Relaxed structures from a DFT study of the etch step (*O)2SiF2 + Cl2(g) → (*O)SiClF2 + *OCl (Cl2 breaking the Si-O back bond; once the site has reacted with 1 HF) on amorphous SiO2 with 4.1 OH per nm²

They can include metastable forms, forms that only their symmetry keeps from distorting, and reference structures, such as a clean host or a free molecule. Many lattices were held, and may come from another functional. Learned potentials proposed many of the starting structures, and made any amorphous part.

A slab (2 Cl, 2 F, 12 H, 59 O and 29 Si atoms), relaxed in r2SCAN+rVV10 with the first 34 atoms held:
104
Lattice="12.0481 0 0 -0.1842 12.0409 0 0 0 25" pbc="T T F"
H 6.495 8.504 6
H 1.397 2.37 6.221
H 5.891 4.253 6.189
H 11.44 11.547 6.235
O 0.269 11.591 6.618
O 0.771 2.226 6.933
O 8.161 3.645 7.092
H 10.633 4.226 7.212
Si 6.606 3.958 7.436
Si 6.571 8.685 7.449
Si 0.771 0.764 7.654
O 7.192 10.182 7.744
H 2.94 4.14 7.884
Si 9.444 3.98 8.027
O 5.941 2.668 8.148
O 7.549 7.546 8.092
O 5.076 8.57 8.086
O 2.237 0.405 8.21
O 6.488 5.182 8.481
O 9.145 0.083 8.704
O 11.695 0.874 8.784
O 9.067 5.368 8.81
O 3.884 10.753 8.875
O 9.703 2.679 8.951
Si 7.654 6.183 8.968
Si 7.948 10.878 9.001
Si 3.326 0.06 9.347
Si 10.2 1.178 9.301
Si 4.285 9.267 9.312
O 8.806 9.659 9.647
O 2.968 8.441 9.835
O 6.863 11.426 10.101
O 5.329 9.28 10.562
O 2.308 11.819 10.685
Si 2.967 4.28 9.343
O 2.858 5.866 9.541
O 4.457 1.174 9.652
Si 5.341 2.527 9.657
O 4.363 3.766 9.975
O 1.786 3.513 10.157
O 7.312 6.443 10.518
Si 2.897 7.039 10.622
O 6.506 2.621 10.784
O 10.334 1.069 10.903
Si 9.175 9.475 11.222
O 11.645 3.294 11.491
O 1.559 6.992 11.501
O 4.257 6.986 11.51
O 10.65 10.003 11.549
O 9 3.172 11.735
Si 1.221 3.284 11.664
O 9.022 7.95 11.72
Si 7.076 11.492 11.714
Si 10.399 2.346 11.906
Si 5.034 8.369 11.901
Si 7.565 2.439 11.994
H 10.986 5.3 12.01
Si 7.692 7.05 11.956
O 7.932 0.867 12.065
O 8.126 10.335 12.099
Si 1.977 0.233 12.152
O 1.812 1.869 12.234
O 11.341 6.048 12.507
O 6.458 7.94 12.531
O 0.362 11.626 12.489
O 1.543 4.588 12.613
Si 0.904 6.107 12.689
O 5.827 11.339 12.727
O 4.02 9.186 12.838
Si 11.287 10.569 12.926
O 8.039 5.886 13.014
O 2.817 11.609 13.215
O 10.709 1.845 13.392
O 7.045 2.836 13.469
O 11.844 9.252 13.694
H 10.25 7.408 13.859
Si 3.366 10.231 13.888
O 10.187 11.323 13.857
O 1.169 6.974 14.039
O 9.655 4.419 14.34
Si 8.819 5.859 14.434
Si 5.902 11.335 14.392
Si 10.212 0.777 14.503
H 7.975 10.449 14.514
O 9.726 7.181 14.642
Si 0.893 8.479 14.604
O 2.21 9.406 14.651
O 6.15 0.817 14.918
O 8.69 1.157 14.864
Si 7.277 1.977 14.858
O 7.104 10.395 14.921
O 4.52 10.679 14.916
Cl 10.797 4.277 15.579
O 7.814 5.697 15.697
O 11.174 0.776 15.798
H 7.305 3.897 16.039
O 7.142 2.944 16.124
O 0.341 8.317 16.107
H 7.608 6.468 16.233
H 11.086 1.496 16.428
Cl 9.797 9.673 16.889
Si 11.297 8.392 17.268
F 10.698 6.966 17.553
F -0.029 8.849 18.586

A slab (2 Cl, 2 F, 12 H, 59 O and 29 Si atoms), relaxed in r2SCAN+rVV10 with the first 34 atoms held:
104
Lattice="12.0481 0 0 -0.1842 12.0409 0 0 0 25" pbc="T T F"
H 6.495 8.504 6
H 1.397 2.37 6.221
H 5.891 4.253 6.189
H 11.44 11.547 6.235
O 0.269 11.591 6.618
O 0.771 2.226 6.933
O 8.161 3.645 7.092
H 10.633 4.226 7.212
Si 6.606 3.958 7.436
Si 6.571 8.685 7.449
Si 0.771 0.764 7.654
O 7.192 10.182 7.744
H 2.94 4.14 7.884
Si 9.444 3.98 8.027
O 5.941 2.668 8.148
O 7.549 7.546 8.092
O 5.076 8.57 8.086
O 2.237 0.405 8.21
O 6.488 5.182 8.481
O 9.145 0.083 8.704
O 11.695 0.874 8.784
O 9.067 5.368 8.81
O 3.884 10.753 8.875
O 9.703 2.679 8.951
Si 7.654 6.183 8.968
Si 7.948 10.878 9.001
Si 3.326 0.06 9.347
Si 10.2 1.178 9.301
Si 4.285 9.267 9.312
O 8.806 9.659 9.647
O 2.968 8.441 9.835
O 6.863 11.426 10.101
O 5.329 9.28 10.562
O 2.308 11.819 10.685
Si 2.982 4.286 9.339
O 2.891 5.875 9.517
O 4.457 1.175 9.652
Si 5.345 2.526 9.661
O 4.375 3.771 9.973
O 1.805 3.538 10.166
O 7.331 6.46 10.524
Si 2.884 7.035 10.61
O 6.495 2.619 10.805
O 10.294 1.05 10.906
Si 9.194 9.493 11.218
O 11.664 3.212 11.441
O 1.505 6.958 11.436
O 4.231 6.986 11.522
O 10.67 10.026 11.536
O 8.987 3.171 11.735
Si 1.216 3.278 11.657
O 9.063 7.957 11.717
Si 7.073 11.48 11.713
Si 10.387 2.345 11.888
Si 5.018 8.372 11.896
Si 7.557 2.438 12.015
Si 7.702 7.085 11.958
O 7.898 0.861 12.092
O 8.145 10.343 12.093
Si 2 0.249 12.155
O 1.858 1.884 12.237
H 10.784 6.731 12.293
O 11.314 5.962 12.549
O 6.455 7.97 12.516
O 0.377 11.655 12.487
O 1.485 4.581 12.631
Si 0.884 6.107 12.668
O 5.813 11.282 12.704
O 3.981 9.176 12.818
Si 11.307 10.592 12.916
O 8.052 5.967 13.05
O 2.83 11.612 13.224
O 10.663 1.896 13.403
O 7.071 2.838 13.507
O 11.867 9.259 13.656
Si 3.365 10.223 13.886
O 10.229 11.348 13.865
H 10.329 4.792 14.042
O 1.25 6.989 13.99
Si 5.904 11.297 14.366
Si 10.215 0.799 14.506
Si 8.514 5.858 14.597
Si 0.912 8.479 14.551
O 9.655 4.729 14.735
O 2.212 9.417 14.674
H 8.035 10.676 14.714
O 6.123 0.784 14.862
O 8.67 1.076 14.864
Si 7.271 1.924 14.868
O 7.131 10.388 14.886
O 4.544 10.616 14.908
O 9.012 7.343 15.083
O 7.286 5.407 15.568
O 11.171 0.859 15.802
H 6.806 6.098 16.039
O 0.17 8.334 16.019
H 7.155 3.783 16.079
O 7.148 2.814 16.185
F 9.527 9.611 16.226
H 11.03 1.558 16.444
Si 9.02 8.148 16.473
Cl 1.109 7.494 17.146
Cl 7.17 8.198 17.298
F 9.955 7.452 17.523

A slab (2 Cl, 2 F, 12 H, 59 O and 29 Si atoms), relaxed in r2SCAN+rVV10 with the first 34 atoms held:
104
Lattice="12.0481 0 0 -0.1842 12.0409 0 0 0 25" pbc="T T F"
H 6.495 8.504 6
H 1.397 2.37 6.221
H 5.891 4.253 6.189
H 11.44 11.547 6.236
O 0.269 11.59 6.618
O 0.771 2.226 6.933
O 8.161 3.645 7.092
H 10.634 4.226 7.212
Si 6.606 3.958 7.436
Si 6.571 8.685 7.449
Si 0.771 0.764 7.654
O 7.192 10.182 7.744
H 2.94 4.14 7.884
Si 9.444 3.98 8.027
O 5.941 2.668 8.148
O 7.549 7.546 8.092
O 5.076 8.57 8.086
O 2.237 0.405 8.21
O 6.488 5.182 8.481
O 9.145 0.083 8.704
O 11.695 0.874 8.784
O 9.067 5.368 8.81
O 3.884 10.753 8.875
O 9.703 2.679 8.951
Si 7.654 6.183 8.968
Si 7.948 10.878 9
Si 3.326 0.06 9.346
Si 10.2 1.178 9.301
Si 4.285 9.267 9.312
O 8.806 9.659 9.647
O 2.968 8.441 9.835
O 6.863 11.426 10.101
O 5.329 9.28 10.562
O 2.308 11.819 10.685
Si 2.978 4.291 9.338
O 2.881 5.878 9.518
O 4.453 1.177 9.653
Si 5.338 2.53 9.655
O 4.371 3.775 9.972
O 1.804 3.539 10.165
O 7.334 6.448 10.526
Si 2.887 7.036 10.613
O 6.492 2.622 10.791
O 10.292 1.043 10.905
Si 9.189 9.493 11.222
O 11.668 3.207 11.433
O 1.522 6.97 11.457
O 4.239 6.981 11.516
O 10.654 10.042 11.559
O 8.989 3.178 11.697
Si 1.219 3.281 11.656
O 9.071 7.949 11.699
Si 7.076 11.482 11.718
Si 10.384 2.349 11.867
Si 5.029 8.362 11.893
Si 7.561 2.449 11.989
Si 7.718 7.07 11.959
O 7.894 0.871 12.091
O 8.132 10.335 12.094
Si 1.991 0.252 12.15
O 1.865 1.889 12.238
H 10.772 6.739 12.331
O 11.308 5.946 12.476
O 6.462 7.948 12.511
O 0.359 11.682 12.479
O 1.474 4.584 12.633
Si 0.865 6.112 12.665
O 5.822 11.294 12.727
O 4.007 9.171 12.829
Si 11.299 10.613 12.933
O 8.084 5.947 13.044
O 2.815 11.599 13.215
O 10.638 1.928 13.395
O 7.082 2.88 13.474
O 11.877 9.296 13.676
H 10.401 4.455 13.946
Si 3.358 10.215 13.88
O 10.24 11.387 13.894
O 1.184 6.988 14.001
Si 5.867 11.372 14.382
Si 10.198 0.84 14.505
Si 8.749 5.767 14.513
O 9.695 4.468 14.604
Si 0.891 8.483 14.583
O 2.218 9.397 14.668
O 6.081 0.871 14.848
Si 7.255 1.99 14.846
O 8.639 1.096 14.87
O 9.688 7.096 14.866
Cl 8.669 8.473 14.946
O 4.527 10.648 14.904
O 7.143 10.569 14.994
H 7.901 11.142 15.166
O 7.608 5.535 15.649
O 11.131 0.935 15.818
H 7.086 6.29 15.935
O 7.133 2.9 16.149
H 7.252 3.863 16.076
O 0.315 8.324 16.078
H 10.989 1.663 16.429
Cl -0.038 5.456 16.93
Si 11.899 7.429 17.313
F 10.432 7.802 17.728
F 0.774 7.748 18.543
